Relaxed crystal structures

V3P2S (P63/mmc), relaxed in r2SCAN:
{"group": "P6_3/mmc", "cell": {"a": 3.297, "c": 18.087}, "sites": [["V", "2a", 0, 0, 0], ["V", "4e", 0, 0, 0.1664], ["P", "4f", "1/3", "2/3", 0.0831], ["S", "2d", "1/3", "2/3", 0.75]]}

V3P2S (P63/mmc), relaxed in PBEsol:
{"group": "P6_3/mmc", "cell": {"a": 3.091, "c": 18.562}, "sites": [["V", "2a", 0, 0, 0], ["V", "4e", 0, 0, 0.168], ["P", "4f", "1/3", "2/3", 0.0837], ["S", "2d", "1/3", "2/3", 0.75]]}

V3GeC2 (P63/mmc), relaxed in r2SCAN:
{"group": "P6_3/mmc", "cell": {"a": 2.96, "c": 17.144}, "sites": [["V", "2a", 0, 0, 0], ["V", "4f", "1/3", "2/3", 0.1324], ["Ge", "2b", 0, 0, 0.25], ["C", "4f", "1/3", "2/3", 0.5712]]}

Hf2V3Si (P63/mmc), relaxed in r2SCAN:
{"group": "P6_3/mmc", "cell": {"a": 5.194, "c": 8.434}, "sites": [["Hf", "4f", "1/3", "2/3", 0.0568], ["Si", "2a", 0, 0, 0], ["V", "6h", 0.8259, 0.6518, 0.25]]}

Hf2V3Si (P63/mmc), no spin, relaxed in r2SCAN:
{"group": "P6_3/mmc", "cell": {"a": 5.109, "c": 8.485}, "sites": [["Hf", "4f", "1/3", "2/3", 0.0596], ["Si", "2a", 0, 0, 0], ["V", "6h", 0.8245, 0.649, 0.25]]}

V3C2P (P63/mmc), relaxed in r2SCAN:
{"group": "P6_3/mmc", "cell": {"a": 3.022, "c": 15.647}, "sites": [["V", "2a", 0, 0, 0], ["V", "4f", "1/3", "2/3", 0.1429], ["P", "2b", 0, 0, 0.25], ["C", "4f", "1/3", "2/3", 0.5763]]}

V3Ir2Pt (P4/mmm), relaxed in r2SCAN:
{"group": "P4/mmm", "cell": {"a": 2.727, "c": 11.166}, "sites": [["Pt", "1a", 0, 0, 0], ["V", "2h", 0.5, 0.5, 0.1736], ["Ir", "2g", 0, 0, 0.3366], ["V", "1d", 0.5, 0.5, 0.5]]}

V3SiC2 (P63/mmc), relaxed in r2SCAN:
{"group": "P6_3/mmc", "cell": {"a": 2.921, "c": 16.95}, "sites": [["V", "2a", 0, 0, 0], ["V", "4f", "1/3", "2/3", 0.1365], ["Si", "2b", 0, 0, 0.25], ["C", "4f", "1/3", "2/3", 0.5723]]}

V3ZnC2 (P63/mmc), relaxed in r2SCAN:
{"group": "P6_3/mmc", "cell": {"a": 2.932, "c": 17.574}, "sites": [["V", "2a", 0, 0, 0], ["V", "4f", "1/3", "2/3", 0.1279], ["Zn", "2b", 0, 0, 0.25], ["C", "4f", "1/3", "2/3", 0.5707]]}
